Relaxed surfaces of CeInSb2 (C2221)

Miller indices refer to the conventional cell with roughly a = 4.4 Å, b = 23.0 Å, c = 4.5 Å. A slab's termination, or an adsorbate's site, needn't be the most stable one. Unless it was free, the lattice is the bulk crystal's, which may come from another functional.

A (010) slab with In2Sb2 beyond the crystal's formula (Ce4In6Sb10, net moment 4.1 μB), relaxed in r2SCAN+rVV10:
20
Lattice="4.4406 0 0 0 8.8626 0 0 0 31.889" pbc="T T F"
Sb 0.79 2.192 8.848
In 0.79 5.01 10.193
In 0.792 8.271 10.216
In 3.01 2.212 10.571
Sb 3.009 4.487 12.393
Sb 3.009 8.805 12.409
Ce 0.789 2.216 13.469
Ce 0.789 6.645 13.454
Sb 3.009 2.226 15.949
Sb 0.789 4.421 15.94
Sb 3.009 6.64 15.939
Sb 0.789 0.007 15.95
Ce 3.009 0.002 18.435
Ce 3.009 4.431 18.42
Sb 0.789 2.16 19.496
Sb 0.789 6.705 19.48
In 0.79 4.435 21.318
In 3.011 1.637 21.696
In 3.012 7.239 21.673
Sb 3.01 4.455 23.041

A (010) slab with In8Sb4 beyond the crystal's formula (Ce4In12Sb12, net moment 4.1 μB), relaxed in r2SCAN+rVV10:
28
Lattice="6.2734 0 0 0.0132 6.2734 0 0 0 33.7631" pbc="T T F"
In 5.099 5.66 7.794
In 2.153 2.32 8.594
Sb 5.292 2.467 8.58
Sb 2.019 5.458 8.573
In 6.245 4.514 10.565
In 5.775 1.093 11.093
In 3.388 4.964 11.085
In 2.25 2.219 11.494
Sb 3.738 0.739 13.435
Sb 0.542 3.945 13.362
Ce 0.571 0.804 14.384
Ce 3.686 3.905 14.371
Sb 2.135 2.362 16.882
Sb 5.268 2.371 16.89
Sb 2.139 5.48 16.881
Sb 5.279 5.471 16.874
Ce 3.689 0.764 19.379
Ce 0.588 3.936 19.392
Sb 0.521 0.829 20.329
Sb 3.732 3.895 20.401
In 2.025 5.624 22.269
In 4.76 0.475 22.671
In 0.883 2.881 22.677
In 4.3 3.326 23.198
Sb 2.254 2.385 25.189
Sb 5.256 5.374 25.184
In 2.119 5.521 25.169
In 5.449 2.182 25.969

A (010) slab with In2 beyond the crystal's formula (Ce2In4Sb4, net moment 1.9 μB), relaxed in r2SCAN+rVV10:
10
Lattice="4.4313 0 0 0 4.4406 0 0 0 27.1876" pbc="T T F"
In 2.658 1.11 7.747
In 0.444 3.33 7.688
Sb 2.659 3.33 10.107
Ce 0.443 1.11 11.103
Sb 2.659 1.11 13.595
Sb 0.443 3.33 13.593
Ce 2.659 3.33 16.084
Sb 0.443 1.11 17.081
In 0.442 3.33 19.441
In 2.659 1.11 19.5

A (010) slab with Sb2 beyond the crystal's formula (Ce2In2Sb6, net moment 1.9 μB), relaxed in r2SCAN+rVV10:
10
Lattice="4.4313 0 0 0 4.4406 0 0 0 27.1876" pbc="T T F"
In 3.415 0.029 7.662
Sb 1.247 2.297 7.697
Sb 2.23 3.286 10.228
Ce 0.055 1.104 11.077
Sb 2.231 1.054 13.593
Sb 4.416 3.274 13.594
Ce 2.161 3.325 16.111
Sb 4.417 1.066 16.96
Sb 0.968 0.076 19.49
In 3.232 2.25 19.525

A (010) slab with Ce2Sb10 beyond the crystal's formula (Ce4In2Sb14, net moment 3.9 μB), relaxed in r2SCAN+rVV10:
20
Lattice="4.4406 0 0 0 8.8626 0 0 0 27.1876" pbc="T T F"
In 0.011 1.1 7.727
Sb 2.309 3.196 7.81
Sb 4.431 5.516 7.849
Sb 2.284 7.707 7.84
Sb 3.28 2.204 10.332
Sb 3.324 6.609 10.335
Ce 1.088 4.373 11.061
Ce 1.104 8.839 11.094
Sb 3.287 0.006 13.587
Sb 1.067 2.21 13.601
Sb 3.305 4.448 13.595
Sb 1.085 6.63 13.592
Ce 3.324 2.239 16.094
Ce 3.308 6.705 16.127
Sb 1.06 0.012 16.855
Sb 1.104 4.469 16.853
Sb 0.063 3.371 19.347
Sb 2.211 5.562 19.339
Sb 0.088 7.883 19.377
In 2.232 1.116 19.461

A (010) slab with In2 beyond the crystal's formula (Ce4In6Sb8, net moment 4 μB), relaxed in r2SCAN+rVV10:
18
Lattice="4.4313 0 0 0 8.8812 0 0 0 27.1876" pbc="T T F"
In 2.551 1.11 7.768
In 0.335 3.659 7.842
In 0.336 7.418 7.836
Sb 2.551 3.303 10.048
Sb 2.552 7.8 10.044
Ce 0.336 1.115 11.122
Ce 0.336 5.549 11.076
Sb 2.552 1.101 13.619
Sb 0.336 3.339 13.569
Sb 2.552 5.562 13.59
Sb 0.336 7.76 13.597
Ce 2.552 3.326 16.065
Ce 2.552 7.773 16.111
Sb 0.336 1.138 17.14
Sb 0.336 5.522 17.143
In 2.551 0.782 19.345
In 0.335 3.33 19.42
In 2.552 5.903 19.352
